Relaxed structures: Pnma NiSi(001) on P63/mmc Ti(10-10)

5 cells of NiSi(001) on 6 of Ti(10-10), with [1-10] along [1-210]; the film is strained by −0.2% and −3.9% in the plane and +2.6% along its normal. The learned potential PET-MAD placed the film on the substrate, for up to three pairs of terminations. DFT then relaxed up to 6 Å on each side of the interface, with the rest of the substrate held and the rest of the film rigid, and the same atoms of each slab alone.

The interface (50 Ni, 50 Si and 60 Ti atoms), relaxed in r2SCAN+rVV10:
160
Lattice="-5.86 0 0 -2.93 -13.9125 0 0 0 38.4" pbc="T T F"
Ti -5.872 -10.431 6.643
Ti -2.942 -10.431 6.643
Ti -5.872 -5.793 6.643
Ti -2.942 -5.793 6.643
Ti -5.872 -1.156 6.643
Ti -2.942 -1.156 6.643
Ti -7.335 -12.752 7.443
Ti -4.405 -12.752 7.443
Ti -7.335 -8.115 7.443
Ti -4.405 -8.115 7.443
Ti -4.405 -3.477 7.443
Ti -1.475 -3.477 7.443
Ti -7.331 -10.431 9.031
Ti -4.401 -10.431 9.031
Ti -4.401 -5.793 9.031
Ti -1.471 -5.793 9.031
Ti -4.401 -1.156 9.031
Ti -1.471 -1.156 9.031
Ti -5.864 -12.749 9.847
Ti -2.934 -12.749 9.847
Ti -5.864 -8.111 9.847
Ti -2.934 -8.111 9.847
Ti -5.864 -3.474 9.847
Ti -2.934 -3.474 9.847
Ti -5.86 -10.434 11.537
Ti -2.93 -10.434 11.537
Ti -5.86 -5.797 11.537
Ti -2.93 -5.797 11.537
Ti -5.86 -1.159 11.537
Ti -2.93 -1.159 11.537
Ti -7.325 -12.753 12.382
Ti -4.395 -12.753 12.382
Ti -7.325 -8.116 12.382
Ti -4.395 -8.116 12.382
Ti -4.395 -3.478 12.382
Ti -1.465 -3.478 12.382
Ti -4.386 -10.474 13.996
Ti -4.335 -1.216 13.97
Ti -1.495 -1.134 13.96
Ti -4.436 -5.715 14.081
Ti -7.456 -10.357 14.181
Ti -1.308 -5.893 14.195
Ti -2.967 -12.869 14.908
Ti -5.995 -12.608 14.857
Ti -5.654 -8.218 14.988
Ti -3.109 -7.955 14.98
Ti -2.777 -3.719 14.956
Ti -5.912 -3.325 14.964
Ti -2.902 -1.175 16.076
Ti -3.211 -10.434 16.385
Ti -5.554 -5.677 16.591
Ti -7.353 -8.231 16.969
Ti -4.173 -3.192 17.094
Ti -5.6 -0.914 17.132
Ti -4.703 -13.051 17.167
Ti -5.967 -10.584 17.15
Ti -2.533 -5.697 17.254
Ti -7.54 -12.535 17.561
Ti -1.35 -3.012 17.566
Ti -4.303 -8.261 17.769
Si -3.214 -1.234 18.536
Si -2.215 -9.93 18.706
Si -6.387 -6.843 18.738
Si -4.381 -4.75 18.932
Ni -4.241 -10.809 19.131
Si -3.572 -13.012 19.33
Ni -6.554 -4.708 19.286
Ni -2.499 -7.694 19.39
Ni -5.038 -2.375 19.376
Ni -5.853 -13.063 19.477
Ni -6.221 -8.967 19.767
Ni -2.796 -3.394 19.841
Ni -1.311 -1.118 19.88
Ni -7.871 -11.769 20.15
Ni -4.607 -6.581 20.121
Si -4.115 -8.807 20.545
Si -2.424 -5.697 20.464
Si -4.715 -0.307 20.477
Si -5.801 -11.168 20.678
Si -0.711 -3.097 20.781
Si -1.763 -8.163 21.472
Si -5.907 -5.458 21.542
Si -4.182 -2.666 21.522
Si -5.284 -13.808 21.569
Si -3.475 -11.009 21.594
Ni -3.122 -13.276 22.15
Ni -7.195 -10.395 22.224
Ni -5.491 -7.761 22.182
Ni -3.734 -4.926 22.166
Ni -2.054 -2.139 22.235
Ni -3.402 -9.052 22.816
Ni -1.688 -6.314 22.836
Ni -4.05 -0.738 22.822
Ni -5.171 -11.856 22.864
Ni -5.812 -3.538 22.893
Si -7.343 -12.377 23.468
Si -5.567 -9.587 23.526
Si -3.845 -6.824 23.473
Si -2.109 -4.069 23.501
Si -0.335 -1.258 23.473
Si -3.859 -12.784 24.395
Si -7.961 -10.001 24.395
Si -6.203 -7.219 24.395
Si -4.445 -4.436 24.395
Si -2.687 -1.654 24.395
Ni -6.012 -13.308 25.041
Ni -4.254 -10.526 25.041
Ni -2.496 -7.743 25.041
Ni -6.598 -4.961 25.041
Ni -4.84 -2.178 25.041
Ni -8.063 -11.918 25.698
Ni -6.305 -9.135 25.698
Ni -4.547 -6.353 25.698
Ni -2.789 -3.57 25.698
Ni -1.031 -0.788 25.698
Si -5.909 -11.393 26.345
Si -4.151 -8.61 26.345
Si -2.393 -5.828 26.345
Si -6.495 -3.045 26.345
Si -4.737 -0.263 26.345
Si -5.308 -13.79 27.242
Si -3.55 -11.007 27.242
Si -1.792 -8.225 27.242
Si -5.894 -5.442 27.242
Si -4.136 -2.659 27.242
Ni -3.156 -13.266 27.896
Ni -7.258 -10.483 27.896
Ni -5.5 -7.701 27.896
Ni -3.743 -4.918 27.896
Ni -1.984 -2.136 27.896
Ni -5.196 -11.882 28.527
Ni -3.438 -9.1 28.527
Ni -1.68 -6.317 28.527
Ni -5.782 -3.534 28.527
Ni -4.024 -0.752 28.527
Si -7.349 -12.408 29.157
Si -5.591 -9.625 29.157
Si -3.833 -6.843 29.157
Si -2.075 -4.06 29.157
Si -0.317 -1.278 29.157
Si -3.855 -12.781 30.137
Si -7.957 -9.999 30.137
Si -6.199 -7.216 30.137
Si -4.441 -4.434 30.137
Si -2.683 -1.651 30.137
Ni -5.986 -13.322 30.67
Ni -4.228 -10.539 30.67
Ni -2.47 -7.757 30.67
Ni -6.572 -4.974 30.67
Ni -4.814 -2.192 30.67
Ni -8.008 -11.951 31.326
Ni -6.25 -9.168 31.326
Ni -4.492 -6.386 31.326
Ni -2.734 -3.603 31.326
Ni -0.976 -0.821 31.326
Si -5.899 -11.389 31.847
Si -4.141 -8.606 31.847
Si -2.383 -5.824 31.847
Si -6.485 -3.041 31.847
Si -4.727 -0.259 31.847

The strained slab of Pnma NiSi(001) alone (50 Ni and 50 Si atoms), relaxed in r2SCAN+rVV10:
100
Lattice="-5.86 0 0 -2.93 -13.9125 0 0 0 26.88" pbc="T T F"
Si -2.435 -9.665 6.831
Si -4.895 -4.188 6.834
Si -3.588 -12.848 7.133
Si -6.011 -7.354 7.097
Si -2.659 -1.692 7.318
Ni -4.29 -10.691 7.493
Ni -2.345 -7.558 7.54
Ni -6.727 -5.223 7.511
Ni -5.787 -13.256 7.578
Ni -4.814 -2.074 7.583
Ni -7.851 -11.581 7.998
Ni -6.416 -9.332 8.101
Ni -4.438 -6.106 8.054
Ni -3.017 -3.806 8.07
Ni -0.943 -0.808 8.312
Si -4.224 -8.527 8.473
Si -0.795 -3.122 8.525
Si -4.691 -0.031 8.655
Si -5.832 -11.43 8.874
Si -2.405 -5.838 8.923
Si -3.467 -10.979 9.618
Si -1.795 -8.248 9.659
Si -5.876 -5.445 9.666
Si -4.181 -2.663 9.654
Si -5.284 -13.801 9.779
Ni -3.121 -13.243 10.344
Ni -5.475 -7.732 10.271
Ni -2 -2.182 10.293
Ni -7.232 -10.452 10.37
Ni -3.775 -4.886 10.381
Ni -5.151 -11.807 11.013
Ni -3.439 -9.101 10.96
Ni -1.689 -6.315 11.018
Ni -5.803 -3.515 10.967
Ni -4.049 -0.77 10.985
Si -7.332 -12.391 11.62
Si -5.587 -9.568 11.642
Si -3.858 -6.85 11.611
Si -2.085 -4.038 11.634
Si -0.348 -1.269 11.603
Si -3.862 -12.784 12.534
Si -7.964 -10.002 12.534
Si -6.207 -7.219 12.534
Si -4.449 -4.437 12.534
Si -2.691 -1.654 12.534
Ni -6.016 -13.309 13.18
Ni -4.258 -10.526 13.18
Ni -2.5 -7.744 13.18
Ni -6.602 -4.961 13.18
Ni -4.844 -2.179 13.18
Ni -8.066 -11.918 13.837
Ni -6.308 -9.136 13.837
Ni -4.55 -6.353 13.837
Ni -2.792 -3.571 13.837
Ni -1.034 -0.788 13.837
Si -5.913 -11.393 14.484
Si -4.155 -8.611 14.484
Si -2.397 -5.828 14.484
Si -6.499 -3.046 14.484
Si -4.741 -0.263 14.484
Si -5.311 -13.79 15.381
Si -3.553 -11.008 15.381
Si -1.796 -8.225 15.381
Si -5.897 -5.442 15.381
Si -4.139 -2.66 15.381
Ni -3.16 -13.266 16.035
Ni -7.262 -10.484 16.035
Ni -5.504 -7.701 16.035
Ni -3.746 -4.919 16.035
Ni -1.988 -2.136 16.035
Ni -5.199 -11.882 16.666
Ni -3.441 -9.1 16.666
Ni -1.683 -6.317 16.666
Ni -5.785 -3.535 16.666
Ni -4.027 -0.752 16.666
Si -7.353 -12.408 17.296
Si -5.594 -9.626 17.296
Si -3.837 -6.843 17.296
Si -2.079 -4.061 17.296
Si -0.321 -1.278 17.296
Si -3.859 -12.782 18.276
Si -7.961 -9.999 18.276
Si -6.203 -7.217 18.276
Si -4.445 -4.434 18.276
Si -2.687 -1.652 18.276
Ni -5.99 -13.322 18.809
Ni -4.232 -10.54 18.809
Ni -2.474 -7.758 18.809
Ni -6.576 -4.975 18.809
Ni -4.818 -2.192 18.809
Ni -8.012 -11.951 19.465
Ni -6.254 -9.169 19.465
Ni -4.496 -6.386 19.465
Ni -2.738 -3.604 19.465
Ni -0.98 -0.821 19.465
Si -5.903 -11.389 19.986
Si -4.145 -8.607 19.986
Si -2.387 -5.824 19.986
Si -6.489 -3.042 19.986
Si -4.731 -0.259 19.986
